Relaxed point defects in ThIr2Si2 (I4/mmm)

Each is one defect in a periodic cell, named by the atoms that it adds and removes. Nearby atoms may have rearranged, and its site needn't be the most stable one. Unless it was free, the lattice is the bulk crystal's, which may come from another functional.

One interstitial H atom (HIr4Si4Th2), relaxed in PBEsol with the lattice free:
11
Lattice="4.0885 4.0859 0.0002 4.0888 -4.0862 -0.0001 -14.3107 6.1295 -5.0981" pbc="T T T"
H -8.212 2.087 -4.275
Si -4.131 4.061 -3.879
Si -8.205 4.178 -3.879
Ir -6.168 4.119 -2.576
Ir -2.079 4.119 -2.583
Ir -4.123 2.076 -2.539
Ir -0.035 2.075 -2.532
Si -2.087 2.083 -1.246
Si 2.018 2.068 -1.247
Th -0.074 0.045 -0.054
Th 4.093 0.021 -0.054
